Relaxed structures: R-3m SrNiF6(10-10) on Fm-3m Rb2O(100)

1 cell of SrNiF6(10-10) on 2 of Rb2O(100), with [1-210] along [001]; the film is strained by +1.6% and −4.8% in the plane and +2.8% along its normal. The learned potential PET-MAD placed the film on the substrate, for up to three pairs of terminations. DFT then relaxed up to 6 Å on each side of the interface, with the rest of the substrate held and the rest of the film rigid, and the same atoms of each slab alone.

The interface (54 F, 9 Ni, 12 O, 24 Rb and 9 Sr atoms), relaxed in r2SCAN+rVV10:
108
Lattice="4.7417 4.7417 0 -4.7417 4.7417 0 0 0 56" pbc="T T F"
Rb -2.354 4.761 7.289
Rb 2.387 4.761 7.289
O -2.378 2.385 8.765
O 2.364 2.385 8.765
Rb -0.005 2.374 10.141
Rb -0.005 7.116 10.141
Rb -2.375 4.746 10.595
Rb 2.367 4.746 10.595
O -0.006 4.745 12.132
O 4.735 4.745 12.132
Rb 0 2.371 13.779
Rb -2.371 4.742 13.779
Rb 2.371 4.742 13.779
Rb 0 7.113 13.779
O -2.371 2.371 15.456
O 2.371 2.371 15.456
Rb 0 2.371 17.132
Rb -2.371 4.742 17.132
Rb 2.371 4.742 17.132
Rb 0 7.113 17.132
O 0 0 18.809
O 0 4.742 18.809
Rb 0 2.371 20.485
Rb -2.371 4.742 20.485
Rb 2.371 4.742 20.485
Rb 0 7.113 20.485
O -2.35 2.486 21.927
O -2.396 6.982 21.948
Rb 0.068 7.054 23.578
Rb -0.21 2.329 23.929
Rb -2.439 4.854 24.075
O -0.129 4.905 25.099
O 0.013 9.246 25.052
Rb 2.301 4.478 25.769
Rb 0.084 7.056 27.206
F 2.508 5.99 28.043
F 1.222 3.816 28.147
F 3.61 3.74 29.113
Rb -1.178 3.433 29.277
Ni 2.055 4.825 29.384
F 0.386 5.82 29.609
F 2.95 5.821 30.586
F 1.585 3.671 30.683
F -3.419 5.542 30.658
Sr -0.997 7.134 31.181
F 1.446 7.82 31.386
F -1.34 4.625 31.731
Ni -3.153 4.698 32.198
F 4.485 4.58 32.613
Sr -1.033 2.232 32.823
F -3.019 6.392 32.952
F -0.187 6.395 33.32
F -2.75 3.87 33.72
F 0.464 3.851 33.865
F 2.232 5.443 33.916
Ni 0.566 5.446 34.676
Sr 2.897 3.038 34.935
F -1.002 2.312 35.377
F -1.077 5.381 35.416
F 0.675 7.03 35.457
F 4.362 4.633 36.013
F 1.369 1.54 36.054
F 1.28 4.622 36.091
Ni -0.248 1.485 36.78
Sr -2.619 3.858 36.782
F -0.116 3.078 37.546
F 2.965 3.089 37.469
F 2.875 6.171 37.505
F -1.17 5.423 38.102
F 0.578 7.072 38.143
F 0.49 0.67 38.181
Sr 1.332 4.648 38.871
Ni -1.039 7.017 38.869
F 2.085 2.22 39.594
F -2.567 3.88 39.558
F 3.836 3.869 39.635
F -0.212 3.121 40.232
F 2.781 6.213 40.192
F -0.301 6.202 40.27
Sr 0.542 0.697 40.96
Ni -1.829 3.066 40.958
F 1.385 4.67 41.647
F -1.696 4.659 41.724
F 1.294 7.752 41.683
F 1.991 2.262 42.281
F 3.739 3.911 42.321
F -1.091 2.251 42.359
Ni 2.119 3.847 43.047
Sr -0.231 6.224 43.045
F 0.558 0.764 43.838
F 0.499 3.764 43.76
F 2.231 5.423 43.851
F 1.239 7.84 44.322
F 2.857 3.018 44.44
F -1.795 4.812 44.469
Sr -1.062 2.305 45.127
Ni -3.402 4.635 45.19
F 4.48 4.493 45.93
F -0.091 6.229 45.942
F 1.417 1.43 46.077
F -2.637 3.758 46.508
F 0.486 3.784 46.539
F 2.281 5.549 46.687
Sr -1.754 7.723 47.117
Ni 0.613 5.386 47.365
F -1.018 5.274 48.012
F 0.683 6.943 48.174
F 1.38 4.492 48.689

The strained slab of R-3m SrNiF6(10-10) alone (54 F, 9 Ni and 9 Sr atoms), relaxed in r2SCAN+rVV10:
72
Lattice="4.7417 4.7417 0 -4.7417 4.7417 0 0 0 33.6" pbc="T T F"
F 1.29 4.724 7.012
F 2.014 2.288 7.583
F 3.693 3.968 7.678
Ni 2.073 3.868 8.35
Sr -0.312 6.279 8.55
F 0.408 3.73 9.047
F 2.179 5.493 9.14
F 0.54 0.748 9.19
F 1.239 7.826 9.636
F -1.823 4.772 9.728
F 2.805 3.059 9.777
Sr -1.019 2.227 10.54
Ni -3.414 4.634 10.497
F -0.186 6.234 11.238
F 1.434 1.441 11.342
F -0.262 9.215 11.251
F -2.608 3.775 11.839
F 0.441 3.834 11.845
F 2.171 5.497 11.918
Sr 2.907 3.038 12.595
Ni 0.554 5.415 12.631
F -0.979 2.271 13.33
F -1.067 5.353 13.35
F 0.684 7.002 13.391
F 4.371 4.605 13.947
F 1.378 1.512 13.988
F 1.289 4.593 14.025
Ni -0.239 1.457 14.714
Sr -2.61 3.83 14.716
F 2.974 3.061 15.403
F 2.884 6.143 15.439
F -0.106 3.05 15.48
F -1.161 5.395 16.037
F 0.499 0.642 16.115
F 0.587 7.044 16.077
Sr 1.342 4.62 16.805
Ni -1.03 6.989 16.803
F 2.094 2.192 17.528
F -2.558 3.851 17.492
F -0.897 8.582 17.569
F 2.79 6.185 18.126
F -0.203 3.093 18.166
F -0.292 6.174 18.204
Sr 0.551 0.669 18.894
Ni -1.82 3.037 18.892
F 1.394 4.642 19.581
F 1.304 7.724 19.617
F -1.687 4.631 19.659
F 2 2.234 20.215
F -1.082 2.222 20.293
F 3.749 3.883 20.255
Ni 2.128 3.819 20.981
Sr -0.222 6.196 20.979
F 0.508 3.736 21.694
F 0.567 0.736 21.772
F 2.241 5.395 21.785
F 1.248 7.812 22.256
F 2.866 2.989 22.374
F -1.786 4.783 22.403
Sr -1.053 2.276 23.061
Ni -3.392 4.607 23.124
F -0.081 6.201 23.876
F -0.252 9.207 23.865
F -3.316 6.144 24.011
F -2.628 3.729 24.442
F 0.495 3.756 24.473
F 2.29 5.52 24.621
Sr -1.745 7.695 25.052
Ni 0.622 5.358 25.299
F -1.009 5.246 25.946
F 0.692 6.915 26.108
F 1.389 4.464 26.623
